Relaxed surfaces of Bi2S2Se (R3m)

Miller indices refer to the conventional cell with roughly a = 4.0 Å, c = 28.3 Å. A slab's termination, or an adsorbate's site, needn't be the most stable one. Unless it was free, the lattice is the bulk crystal's, which may come from another functional.

A (0001) slab (4 Bi, 4 S and 2 Se atoms), relaxed in r2SCAN+rVV10 with the first 4 atoms held:
10
Lattice="4.056 0 0 -2.028 3.5126 0 0 0 30.654" pbc="T T F"
Bi 0 0 12.333
Se 2.028 1.171 13.926
S 0 2.342 16.728
Bi 0 0 18.144
S 0 0 7.239
Bi 2.028 1.171 8.644
S 0 2.342 10.494
S 2.028 1.171 19.987
Bi 0 2.342 21.83
Se 0 0 23.426

A (11-20) slab (12 Bi, 12 S and 6 Se atoms), relaxed in r2SCAN+rVV10:
30
Lattice="7.0253 0 0 2.3418 9.4984 0 0 0 24.6001" pbc="T T F"
Se 2.217 3.257 7.05
Bi 4.487 1.85 7.187
S 7.11 6.311 7.228
Bi 4.931 7.618 7.251
S 2.346 9.464 7.311
S 3.554 0.018 8.859
Bi 1.012 1.805 8.997
Bi 8.393 7.701 9.005
Se 5.698 3.367 9.069
S 3.71 6.312 9.088
S 6.995 0.045 11.345
Se 2.258 3.452 11.334
Bi 4.585 1.902 11.398
S 7.024 6.292 11.438
Bi 4.757 7.705 11.421
Bi 1.072 1.902 13.202
S 3.511 6.292 13.162
Bi 8.27 7.705 13.179
S 3.482 0.045 13.256
Se 5.771 3.452 13.266
Se 2.185 3.367 15.531
S 7.223 6.312 15.512
Bi 4.525 1.805 15.603
Bi 4.881 7.701 15.595
S 0.042 0.018 15.741
Bi 8.444 7.618 17.349
S 5.858 9.464 17.29
Bi 0.975 1.85 17.413
S 3.598 6.311 17.373
Se 5.729 3.257 17.55

A (0 1 -1 11) slab (12 Bi, 12 S and 6 Se atoms), relaxed in r2SCAN+rVV10 with the first 12 atoms held:
30
Lattice="4.056 0 0 2.028 16.0033 0 0 0 27.4931" pbc="T T F"
S 2.028 14.058 11.4
Bi 4.056 15.84 11.844
Se 2.028 8.625 11.924
S 4.056 1.865 12.621
Bi 2.028 3.91 13.422
S 4.056 11.231 13.485
Bi 2.028 13.013 13.929
Se 4.056 5.798 14.009
S 4.056 15.041 14.706
Bi 4.056 1.083 15.506
S 2.028 8.403 15.569
Se 2.028 2.971 16.093
S 4.056 3.643 7.313
Bi 2.028 5.507 7.895
S 4.056 7.367 8.527
S 2.028 0.75 9.274
Bi 2.028 9.784 9.367
Bi 4.056 2.532 9.662
Se 4.056 11.507 9.831
S 2.028 4.671 10.393
Bi 4.056 6.78 11.259
Bi 4.056 10.144 16.08
S 2.028 12.203 16.98
S 4.056 5.635 17.503
Bi 4.056 14.379 17.691
Bi 2.028 7.197 17.963
Se 4.056 0.252 18.231
S 4.056 9.498 18.8
Bi 2.028 11.354 19.467
Se 4.056 13.312 20.206

A (01-18) slab (12 Bi, 12 S and 6 Se atoms), relaxed in r2SCAN+rVV10 with the first 10 atoms held:
30
Lattice="4.056 0 0 0 13.3402 0 0 0 28.3319" pbc="T T F"
S 0 12.856 12.232
Bi 2.028 1.346 12.392
S 0 3.47 12.843
Bi 2.028 5.615 13.314
Se 0 7.572 13.599
S 2.028 10.389 14.733
Bi 0 12.219 14.893
S 2.028 1.004 15.344
Bi 0 3.149 15.815
Se 2.028 5.105 16.1
S 0 4.389 7.319
Bi 2.028 6.309 7.59
S 0 8.265 7.915
Bi 2.028 10.796 8.237
Se 0 12.57 8.459
S 2.028 1.884 9.713
Bi 0 3.693 9.834
S 2.028 5.932 10.185
Bi 0 8.164 10.674
Se 2.028 10.11 10.935
S 0 7.811 17.333
Bi 2.028 9.632 17.501
S 0 11.805 18.029
Bi 2.028 0.765 18.368
Se 0 2.685 18.637
S 2.028 5.41 19.613
Bi 0 7.027 19.865
S 2.028 9.45 20.254
Bi 0 11.41 20.617
Se 2.028 0.105 21.031
